Relaxed structures: amorphous Bi62Ti24Hf14 oxide

A learned potential made each cell by melting and quenching, and DFT then relaxed it at 0 K.

A cell of the glass, with its volume free (Bi24Hf5O64Ti9), relaxed in r2SCAN+rVV10:
102
Lattice="11.5799 0 0 0 11.5799 0 0 0 11.5799" pbc="T T T"
O 2.888 5.079 0.037
Ti 6.013 6.627 0.113
O 9.929 5.858 0.293
O 2.544 0.668 0.508
O 10.301 1.864 0.557
O 9.417 8.621 0.586
O 0.86 8.339 0.791
O 8.267 0.257 0.902
O 1.247 2.963 0.921
O 3.392 9.665 0.985
Bi 8.507 4.53 1.257
O 4.581 6.975 1.266
Bi 7.551 9.613 1.299
O 11.152 10.854 1.264
O 4.362 3.346 1.558
Ti 9.837 0.455 1.806
O 1.112 5.745 1.849
O 7.001 5.983 1.842
Hf 2.808 2.048 2.028
Bi 11.064 7.17 2.11
Bi 3.378 5.182 2.23
Bi 6.081 2.375 2.73
Bi 1.614 10.379 2.816
O 1.23 1.082 2.897
O 9.883 5.189 3.02
O 6.67 8.625 3.04
O 4.32 1.125 3.177
O 8.848 10.689 3.182
O 9.792 1.467 3.386
O 2.356 3.476 3.452
O 0.577 8.529 3.481
Bi 0.044 2.855 3.577
Bi 6.321 6.681 3.782
O 3.432 9.757 4.16
O 7.091 1.29 4.439
O 5.227 3.482 4.357
O 7.697 4.458 4.415
Bi 5.678 10.41 4.428
Ti 8.698 0.272 4.559
O 3.564 6.928 4.703
Ti 9.445 5.322 4.776
O 8.191 7.036 4.904
O 0.891 10.762 4.921
Bi 1.539 6 4.95
O 10.895 6.613 5.123
Bi 3.746 2.006 5.303
O 0.784 2.019 5.388
O 10.372 3.872 5.439
Bi 11.175 8.838 5.37
Ti 3.385 8.549 5.479
O 10.072 0.092 5.816
Ti 6.575 3.829 5.78
O 4.852 0.236 5.876
O 5.303 8.775 5.87
O 1.501 7.975 5.974
O 7.541 10.958 5.956
Ti 0.361 0.422 6.147
O 6.178 5.336 6.572
O 7.885 2.643 6.711
O 5.298 2.596 6.773
Hf 6.529 0.929 6.908
O 1.855 5.348 6.909
O 8.978 5.42 7.012
Bi 7.712 7.075 6.967
O 1.9 0.642 7.271
O 3.209 9.375 7.329
Hf 9.659 3.498 7.432
O 9.43 8.435 7.529
O 0.142 10.37 7.613
O 10.992 1.933 7.712
Bi 1.257 3.082 7.679
Bi 9.555 10.504 7.955
Bi 0.375 6.594 8.1
O 11.274 4.555 8.302
Bi 5.116 9.127 8.296
O 5.687 11.135 8.32
Hf 2.065 10.625 8.45
O 6.792 1.547 8.94
O 8.957 3.381 9.336
O 3.323 0.37 9.446
Bi 6.832 3.794 9.564
Bi 3.55 4.769 9.57
O 1.79 6.238 9.646
Ti 5.059 1.044 9.708
O 1.611 3.147 9.861
O 3.613 9.398 9.89
O 11.057 7.85 10.03
O 4.691 2.778 10.059
O 9.876 10.557 10.091
O 4.949 6.331 10.198
O 1.298 10.433 10.355
Bi 9.027 7.232 10.478
Bi 8.71 1.379 10.564
Bi 0.77 1.451 11.04
O 7.397 5.438 11.035
O 5.183 0.042 11.241
Hf 11.237 9.546 11.174
Ti 3.495 10.856 11.235
O 6.81 8.18 11.26
O 7.307 2.762 11.397
Bi 0.733 4.817 11.383
Bi 2.896 7.784 11.479

A cell of the glass, with its volume free (Bi22Hf5O61Ti9), relaxed in r2SCAN+rVV10:
97
Lattice="11.5496 0 0 0 11.5496 0 0 0 11.5496" pbc="T T T"
Hf 2.991 6.302 0.116
Bi 11.31 4.338 0.249
O 2.455 11.394 0.374
O 8.437 1.927 0.749
O 11.063 7.762 0.667
Bi 6.94 0.218 0.833
O 9.218 4.546 0.904
Bi 4.505 2.704 0.987
O 2.759 8.681 1.038
O 4.609 6.362 1.344
Ti 3.667 10.214 1.28
O 4.955 0.673 1.614
O 6.407 3.371 1.741
O 7.275 8.622 1.669
O 2.017 6.266 1.943
Bi 8.963 6.736 2.121
O 0.006 3.495 2.237
Bi 1.369 1.141 2.257
Bi 0.867 8.029 2.281
O 2.936 2.794 2.427
O 4.857 9.547 2.748
Bi 8.337 3.017 2.77
O 2.717 10.954 2.941
O 7.353 0.889 2.977
Ti 3.898 6.518 3.032
O 7.882 5.19 3.12
O 10.952 6.39 3.11
Ti 6.441 8.674 3.219
Bi 9.257 10.976 3.329
O 11.345 0.119 3.444
Ti 11.526 4.674 3.636
O 3.859 4.957 3.827
O 5.535 7.083 3.898
O 8.125 7.678 4.047
O 2.837 7.874 4.009
Bi 5.469 0.257 4.087
Ti 2.894 3.235 4.323
Ti 2.98 9.704 4.346
O 7.199 10.053 4.257
O 1.699 1.786 4.385
O 4.663 2.403 4.403
O 10.239 4.115 4.735
O 1.446 4.575 4.655
O 9.952 9.539 4.758
O 9.35 0.761 5.009
Bi 7.11 5.978 5.042
O 1.467 10.139 5.314
O 4.317 10.132 5.41
Bi 0.186 0.515 5.528
Ti 8.372 9.016 5.667
O 6.034 0.921 6.181
Hf 5.255 2.892 6.27
O 7.338 3.228 6.308
O 3.245 3.46 6.269
Bi 3.419 5.849 6.269
Bi 0.098 8.534 6.252
O 6.847 7.911 6.356
O 5.394 5 6.526
O 9.552 7.939 6.739
Bi 8.221 0.964 6.811
Bi 10.882 4.454 6.817
O 7.888 10.305 6.837
O 10.4 2.434 7.179
O 8.961 5.34 7.217
O 11.057 10.355 7.19
Bi 5.515 9.29 7.326
O 3.896 7.793 7.398
Bi 7.359 4.291 8.129
O 0.899 8.012 8.243
O 5.366 2.671 8.314
O 2.668 5.686 8.277
Bi 8.582 7.376 8.568
Ti 2.722 7.798 8.887
O 0.519 0.606 9.046
O 0.393 3.737 8.97
Bi 2.526 3.69 9.023
Ti 10.66 10.617 8.957
O 9.46 0.389 9.122
Bi 5.332 0.729 9.112
O 6.569 8.815 9.214
O 2.985 9.606 9.188
Hf 10.65 2.108 9.261
O 8.771 3.107 9.363
O 9.737 9.028 9.368
O 3.339 1.046 9.509
O 10.117 6.403 9.766
Hf 2.013 11.127 10.015
O 4.118 7.242 10.223
Hf 11.34 7.896 10.238
O 0.325 9.952 10.304
O 1.613 7.094 10.452
O 6.185 1.616 10.849
O 2.757 4.424 11.068
Bi 5.882 8.158 11.089
O 11.093 2.387 11.196
Bi 7.614 3.559 11.264
O 5.032 10.058 11.508

A cell of the glass, with its volume free (Bi22Hf5O61Ti9), relaxed in r2SCAN+rVV10:
97
Lattice="11.4811 0 0 0 11.4811 0 0 0 11.4811" pbc="T T T"
O 0.401 10.789 0.04
Bi 8.943 0.248 0.085
O 0.007 2.356 0.054
Bi 0.854 6.295 0.3
O 6.258 4.378 0.375
O 3.684 11.289 0.392
O 3.69 5.452 0.854
Bi 8.249 4.199 1.125
Bi 9.004 8.103 1.081
O 7.276 10.915 1.099
O 10.46 6.528 1.32
O 3.523 2.688 1.452
O 1.19 4.543 1.51
O 7.596 6.406 1.565
O 5.627 8.048 1.561
O 1.448 1.091 1.762
Bi 3.51 8.889 1.827
O 9.768 0.556 1.919
Ti 0.557 2.858 1.971
O 1.453 7.481 1.958
Hf 3.631 0.77 2.183
Bi 0.178 10.82 2.395
Hf 3.182 4.411 2.511
O 5.669 1.3 2.608
O 10.418 3.145 2.598
O 4.78 10.453 2.817
O 7.842 3.137 3.009
O 2.38 10.543 2.994
Hf 6.729 10.997 3.039
O 10.388 8.595 3.249
Bi 6.497 7.058 3.301
O 1.708 3.082 3.495
O 4.91 4.306 3.531
Bi 0.034 6.72 3.462
O 7.566 9.083 3.624
Ti 9.358 1.972 3.705
O 4.073 8.014 3.815
O 2.432 5.602 4.041
O 10.918 0.708 4.084
O 8.668 6.698 4.103
O 8.008 0.678 4.152
O 3.521 1.208 4.227
Bi 6.107 2.678 4.187
Ti 9.15 8.497 4.633
O 1.408 8.059 4.818
Ti 2.959 7.071 4.889
Bi 3.691 10.631 4.956
O 5.887 10.942 5.139
O 9.451 2.798 5.278
Bi 2.414 2.539 5.517
O 10.068 9.883 5.611
O 10.473 7.379 5.736
Ti 10.972 0.055 5.798
O 0.563 1.791 6.198
Bi 8.917 5.838 6.228
O 0.998 10.618 6.218
O 7.974 8.019 6.374
O 3.838 6.784 6.451
Hf 0.404 8.641 6.55
Bi 7.527 11.252 6.556
O 3.11 0.747 6.699
O 6.954 4.191 6.654
O 10.894 4.676 6.72
Bi 5.888 8.331 6.781
O 9.821 0.724 7.066
Hf 10.471 2.684 7.107
O 2.605 9.283 7.374
O 6.688 1.439 7.467
Bi 4.852 5.018 7.609
O 1.22 7.052 7.574
Ti 2.337 11.051 7.849
Ti 7.205 3.07 8.037
O 6.444 9.89 8.141
O 5.982 6.753 8.213
O 10.98 9.167 8.303
O 9.56 6.484 8.363
O 8.993 3.094 8.539
Bi 0.025 5.524 8.564
Bi 3.068 7.651 8.829
O 0.054 2.988 8.861
Bi 8.857 8.421 8.892
O 5.922 3.718 9.133
O 0.913 11.247 9.071
O 3.596 11.157 9.141
O 3.63 5.363 9.408
Ti 0.254 9.589 9.996
Ti 10.262 3.074 10.26
O 1.533 8.364 10.265
Bi 5.227 10.648 10.321
O 4.603 8.659 10.486
O 10.259 4.743 10.674
O 7.795 7.774 10.729
O 10.222 8.777 10.723
Bi 1.665 0.937 10.906
Bi 4.402 3.831 10.99
O 8.679 2.343 11.202
Bi 5.888 6.88 11.23

A cell of the glass, with its volume free (Bi24Hf5O64Ti9), relaxed in r2SCAN+rVV10:
102
Lattice="11.5408 0 0 0 11.5408 0 0 0 11.5408" pbc="T T T"
O 7.482 4.581 0.082
Bi 5.214 10.095 0.091
O 7.199 8.555 0.284
O 3.073 2.718 0.446
O 0.124 2.372 0.511
O 10.462 4.937 0.467
Hf 9.931 1.06 0.737
Bi 6.767 2.597 0.713
O 3.314 8.72 0.863
O 8.206 0.124 1.341
O 0.32 7.454 1.325
O 5.334 4.128 1.44
Hf 3.314 4.599 1.42
O 2.111 0.386 1.613
Bi 6.652 6.003 1.739
Bi 1.075 9.84 1.713
O 5.089 0.938 1.845
O 10.837 11.064 1.824
Ti 3.474 1.613 1.871
Hf 11.328 3.783 2.005
O 1.445 4.953 2.055
Bi 9.226 9.195 2.101
O 8.912 6.941 2.223
O 4.21 6.174 2.421
Ti 3.753 7.934 2.436
O 9.981 2.189 2.462
O 5.042 9.02 2.947
O 3.379 3.039 3.093
O 7.547 4.572 3.196
Bi 7.226 0.269 3.349
O 10.363 5.005 3.35
Bi 0.338 6.887 3.446
O 2.262 8.114 3.433
O 0.856 2.724 3.494
O 10.845 8.798 3.537
O 7.696 9.736 3.582
Ti 8.774 5.941 3.767
Bi 11.126 0.942 3.921
O 6.906 6.974 3.973
Bi 5.74 3.603 4.294
O 9.039 0.379 4.576
Hf 6.237 8.718 4.616
Ti 2.258 2.75 4.776
O 5.693 10.911 5.108
O 6.972 2.124 5.302
O 9.408 6.595 5.341
Bi 2.522 9.597 5.256
O 4.112 2.115 5.437
O 1.544 1.29 5.545
O 10.345 2.223 5.602
O 4.466 8.322 5.66
O 1.657 4.088 5.833
O 5.887 4.811 6.028
O 0.535 10.415 5.972
Ti 8.555 1.618 6.112
Ti 4.793 0.539 6.185
O 1.9 7.798 6.226
Bi 9.869 10.021 6.344
O 7.291 8.659 6.403
Bi 3.695 6.368 6.467
Bi 11.199 3.74 6.774
O 3.448 11.013 6.81
O 8.25 0.043 7.062
Bi 8.282 6.972 7.223
Bi 1.228 0.402 7.512
O 8.532 2.79 7.524
Bi 6.256 3.485 7.723
O 5.568 0.926 7.8
Bi 0.433 7.149 7.77
O 5.066 7.095 7.935
O 9.891 8.343 7.884
O 0.459 2.435 8.115
Bi 5.584 9.241 8.069
O 10.689 11.092 8.058
O 2.391 6.214 8.323
O 4.515 4.576 8.757
O 0.96 8.924 8.771
O 7.221 5.055 8.854
O 3.249 2.008 9.077
O 7.118 8.016 9.088
Bi 8.006 0.471 9.212
Bi 2.547 4.29 9.468
Ti 4.699 1.084 9.567
Bi 5.621 6.164 9.808
Hf 10.933 9.974 9.793
O 8.821 10.123 9.803
O 6.146 10.958 9.785
O 4.443 8.808 9.989
O 0.279 6.516 10.07
O 5.891 2.25 10.323
Bi 9.073 4.346 10.263
Bi 2.358 8.052 10.442
O 9.009 6.612 10.533
Ti 8.322 8.385 10.487
O 10.918 0.221 10.673
O 3.804 0.051 10.811
Bi 1.575 1.101 11.023
O 8.764 2.237 11.056
O 3.264 5.484 11.149
O 1.155 9.903 11.085
O 10.193 8.635 11.2
Ti 10.761 6.732 11.478

A cell of the glass, with its volume free (Bi22Hf6O61Ti8), relaxed in r2SCAN+rVV10:
97
Lattice="11.5088 0 0 0 11.5088 0 0 0 11.5088" pbc="T T T"
O 6.924 2.381 0.072
Bi 1.033 3.446 0.208
O 3.608 11.277 0.335
O 1.243 7.47 0.721
Bi 5.546 10.136 0.771
O 1.982 1.796 1.168
O 8.958 4.852 1.331
Bi 6.841 5.922 1.367
Bi 10.763 7.094 1.422
O 10.238 9.162 1.379
O 7.616 10.993 1.444
O 5.332 1.132 1.511
O 9.009 1.986 1.49
Ti 7.285 1.304 1.66
Ti 3.567 0.864 2.038
Bi 10.897 0.869 2.018
O 1.788 4.643 2.017
O 11.33 3.053 2.129
O 4.846 5.305 2.431
O 7.655 7.515 2.644
Bi 2.963 6.266 3.062
Bi 8.7 9.746 3.076
O 3.543 2.361 3.163
Bi 9.258 3.701 3.211
Hf 1.643 3.071 3.321
O 3.69 11.14 3.297
O 7.195 1.962 3.381
O 7.313 4.933 3.399
O 0.925 1.089 3.579
O 9.537 0.223 3.767
Bi 5.384 3.782 3.934
Ti 8.212 6.568 4.218
O 9.801 5.61 4.29
O 2.924 4.559 4.444
O 7.024 10.586 4.403
O 1.007 6.443 4.697
O 4.272 7.153 4.723
O 9.371 8.049 4.668
Bi 5.126 9.548 4.787
Hf 7.852 0.864 5.134
O 0.679 3.215 5.126
Bi 3.789 1.028 5.446
Ti 10.961 7.179 5.41
O 9.294 2.184 5.639
Bi 11.455 1.078 5.724
O 7.242 6.659 5.703
O 6.322 1.968 5.931
O 5.559 4.604 6.007
O 0.036 8.753 6.015
Bi 1.615 4.972 6.181
Hf 5.202 6.572 6.322
O 4.498 10.799 6.346
O 1.993 0.706 6.562
O 5.833 8.55 6.642
O 7.999 11.332 6.871
O 3.962 2.689 6.995
O 10.797 6.247 6.968
Bi 8.134 8.639 7.071
Ti 5.757 3.099 7.279
O 3.397 6.041 7.28
Bi 9.636 3.534 7.417
O 10.876 11.209 7.658
O 7.495 4.06 7.836
O 0.153 2.227 7.985
Bi 0.451 9.456 8.01
Bi 2.264 1.912 8.427
O 8.276 6.752 8.435
O 5.568 6.75 8.518
O 10.009 8.629 8.576
Hf 7.553 0.282 8.741
O 6.099 1.689 8.667
O 9.055 1.873 8.676
O 7.238 9.643 8.805
O 5.22 4.242 8.931
Ti 6.959 5.475 8.931
Ti 3.693 5.275 8.954
Hf 10.317 6.534 9.011
O 2.36 4.102 9.141
Bi 5.226 8.862 9.099
O 0.799 7.02 9.283
Hf 10.752 0.755 9.423
O 10.127 4.613 9.424
O 1.352 0.442 9.85
O 2.509 9.131 10.234
O 8.941 11.483 10.156
O 11.13 10.257 10.298
O 3.454 6.371 10.423
O 5.979 11.296 10.456
O 7.351 5.152 10.607
Ti 1.98 7.421 10.574
Bi 5.12 1.746 10.655
Bi 9.229 9.344 10.715
O 10.958 2.064 11.031
Bi 8.916 3.42 11.029
O 10.044 7.095 10.971
O 5.899 8.41 11.071
Bi 1.55 10.596 11.465

A cell of the glass, with its volume free (Bi24Hf5O64Ti9), relaxed in r2SCAN+rVV10:
102
Lattice="11.4059 0 0 0 11.4059 0 0 0 11.4059" pbc="T T T"
Bi 3.616 9.672 0
O 10.872 0.647 0.128
O 0.149 7.202 0.248
O 6.536 1.513 0.313
Bi 9.568 5.89 0.3
O 1.549 10.123 0.365
O 8.519 10.859 0.424
Bi 10.536 9.477 0.465
Bi 8.807 1.577 0.638
O 8.697 8.065 0.572
Bi 5.836 5.962 0.7
Bi 6.927 9.385 0.918
O 2.42 5.387 1.074
Bi 1.511 0.686 1.301
O 3.689 2.288 1.34
O 7.709 5.254 1.592
Hf 1.176 6.724 1.987
O 10.7 5.66 2.145
O 0.721 3.069 2.211
O 3.322 10.754 2.255
O 6.566 7.681 2.392
O 5.074 5.021 2.526
O 2.86 7.934 2.451
Bi 3.134 3.981 2.616
O 0.403 8.528 2.653
O 6.33 10.415 2.809
Bi 6.754 3.764 3.198
Ti 2.182 9.466 3.208
O 9.248 9.515 3.233
Ti 11.296 4.141 3.328
O 0.781 10.935 3.315
Bi 8.454 6.909 3.372
Bi 8.312 0.024 3.607
O 9.469 3.772 3.594
O 1.282 5.481 3.625
Bi 4.653 0.13 3.863
Bi 5.305 8.221 4.158
O 10.168 1.137 4.326
O 2.775 1.733 4.34
Hf 10.864 9.134 4.367
O 7.465 5.274 4.531
O 3.291 10.096 4.671
O 7.342 2.009 4.817
O 5.042 3.207 4.753
O 10.221 7.343 4.93
O 1.467 8.573 4.912
Bi 0.737 0.86 5.122
O 0.286 3.26 5.104
O 7.274 7.836 5.155
O 5.092 6.344 5.36
Bi 2.656 6.427 5.397
O 5.791 10.007 5.447
Bi 9.434 2.828 5.498
O 8.368 10.823 5.597
Ti 3.497 2.684 5.718
O 11.155 10.307 6.01
O 2.838 4.38 6.14
Ti 6.673 5.973 6.195
Ti 6.29 2.446 6.286
Ti 7.374 9.511 6.259
O 0.898 6.023 6.566
O 4.684 1.607 6.726
O 6.484 4.21 6.839
Bi 2.181 9.516 6.768
O 10.311 4.697 6.878
Hf 10.333 6.795 6.878
O 2.117 2.207 7.101
Hf 0.939 4.01 7.09
O 3.351 7.775 7.102
O 8.309 6.286 7.206
O 9.255 8.709 7.192
O 0.408 8.33 7.54
O 7.361 1.722 7.58
O 5.926 7.007 7.782
Ti 10.574 9.85 7.898
O 6.935 9.825 7.985
O 10.954 2.651 8.186
O 0.588 11.166 8.369
O 9.453 11.175 8.646
Bi 3.008 0.935 8.737
Ti 4.421 7.745 8.842
Bi 9.435 4.157 8.85
O 1.411 4.715 8.922
O 10.338 6.359 9.012
Bi 7.645 7.573 9.016
Bi 7.416 0.285 9.106
Bi 5.32 4.581 9.154
O 3.098 9.064 9.369
Hf 10.952 1.069 9.457
Bi 0.855 7.321 9.513
O 4.228 2.501 9.564
O 3.944 6.215 9.64
O 10.792 9.044 9.738
O 8.957 1.879 9.981
O 7.148 5.632 10.045
O 1.478 1.672 10.106
O 5.668 8.356 10.085
O 4.037 0.276 10.845
Bi 1.434 3.83 10.813
O 10.666 3.987 10.78
Ti 4.86 2.043 11.341
O 5.332 3.982 11.257
